Computed properties of ScBi2Se2S2Cl (Cm)

ScBi2Se2S2Cl was built from ScBi2S4Cl (C2/m; itself a constructed crystal) by replacing 50% of the S by Se in an ordered pattern.

Method
Structure relaxed by PBEsol in the program VASP. Also run on that structure: the hybrid HSE06 (VASP) and r2SCAN (GPAW).

Computing times, on virtual CPUs of a shared Intel Xeon server
Method | k-points | One run
PBEsol (VASP) | 7×7×7 | not given
r2SCAN (GPAW) | 7×7×7 | 13 min on 8 CPUs
rMS-RPBEl (VASP) | 7×7×7 | not given
HSE06 (VASP) | 4×4×4 | not given
One run is the wall time to compute the 8-atom cell from scratch, at fixed geometry with those k-points, plus any analysis of its bands, orbitals and charges, which differs between methods.

Spin-orbit coupling is left out of the properties listed below, though the crystal holds Bi. The formation energy's elemental references include the S8 molecule.

Structure
data_ScBi2Se2S2Cl
_symmetry_space_group_name_H-M 'Cm'
_symmetry_Int_Tables_number 8
_cell_length_a 12.476
_cell_length_b 3.895
_cell_length_c 8.62
_cell_angle_alpha 90
_cell_angle_beta 115.59
_cell_angle_gamma 90
loop_
_atom_site_label
_atom_site_fract_x
_atom_site_fract_y
_atom_site_fract_z
S1 0.8393 0 0.6806
Se1 0.1522 0 0.3221
S2 0.623 0 0.943
Se2 0.3821 0 0.0633
Cl1 0.4987 0 0.5053
Sc1 0.003 0 0.9861
Bi1 0.7945 0 0.277
Bi2 0.2071 0 0.7227

Properties
Property | Method and value
Band gap (eV) | PBEsol gives 1.26, HSE06 gives 2.11, r2SCAN gives 1.73
Formation energy (eV/atom) | PBEsol gives −0.943
Volume per atom (Å³) | PBEsol gives 23.61
Harmonic-mean electron mass (m_e) | PBEsol gives 0.216
Harmonic-mean hole mass (m_e) | PBEsol gives 0.75

In PBEsol the gap is indirect; the valence edge is mainly Se p and S p. The machine-learned potential PET-OMat-S has no result, as it relaxes the crystal to another structure.

Stability
Its PBEsol energy of mixing from ScBi2S4Cl and ScBi2Se4Cl in the C2/m structure is +4 meV/atom.